Relaxed surfaces of ZnSc3N2 (P63/mmc)

Miller indices refer to the conventional cell with roughly a = 3.2 Å, c = 19.5 Å. A slab's termination, or an adsorbate's site, needn't be the most stable one. Unless it was free, the lattice is the bulk crystal's, which may come from another functional.

A (10-15) slab (20 N, 30 Sc and 10 Zn atoms, net moment 4.7 μB), relaxed in r2SCAN with the first 22 atoms held:
60
Lattice="3.1924 0 0 1.5962 23.8565 0 0 0 25.603" pbc="T T F"
Zn 1.596 21.41 10.83
Sc 1.596 3.117 11.393
Zn 3.192 8.681 11.957
N 1.596 0.965 12.124
Sc 3.192 5.709 12.105
N 3.192 12.626 12.5
Sc 1.596 14.245 12.52
N 3.192 15.863 12.54
Sc 1.596 17.37 12.481
Sc 1.596 11.119 12.559
N 3.192 3.668 12.915
Sc 3.192 22.78 12.935
Zn 3.192 19.808 13.083
Sc 3.192 1.515 13.646
Zn 1.596 7.079 14.21
Sc 1.596 4.107 14.358
N 1.596 23.219 14.378
Sc 3.192 15.768 14.734
Sc 3.192 9.517 14.812
N 1.596 11.024 14.753
Sc 3.192 12.643 14.773
N 1.596 14.261 14.793
Sc 3.192 8.712 7.59
Zn 3.192 11.729 7.753
N 1.596 3.976 7.909
N 3.192 15.836 8.044
N 3.192 19.039 8.043
Sc 1.596 20.442 7.989
Sc 1.596 14.394 8.072
Sc 1.596 17.413 8.122
Sc 1.596 2.177 8.477
N 3.192 7.057 8.625
Sc 3.192 4.798 8.849
Zn 3.192 22.684 9.025
Zn 1.596 10.363 9.529
N 3.192 2.473 9.886
Sc 1.596 7.291 9.883
N 1.596 14.236 10.227
Sc 3.192 12.748 10.331
Sc 3.192 15.849 10.299
N 1.596 17.466 10.278
Sc 3.192 19.005 10.268
Sc 3.192 0.53 10.725
N 1.596 5.309 10.759
N 1.596 2.1 15.218
Sc 1.596 21.176 15.212
Zn 1.596 18.207 15.561
Sc 3.192 23.798 15.869
Zn 3.192 5.721 16.129
Sc 3.192 2.401 16.616
N 3.192 21.71 16.717
Sc 1.596 11.089 16.94
N 3.192 9.455 17.014
N 3.192 12.655 17.007
Sc 1.596 14.108 16.971
Sc 1.596 8.048 17.062
N 3.192 0.47 17.245
Zn 3.192 16.729 17.324
Sc 3.192 19.717 17.579
Sc 1.596 22.464 18.05
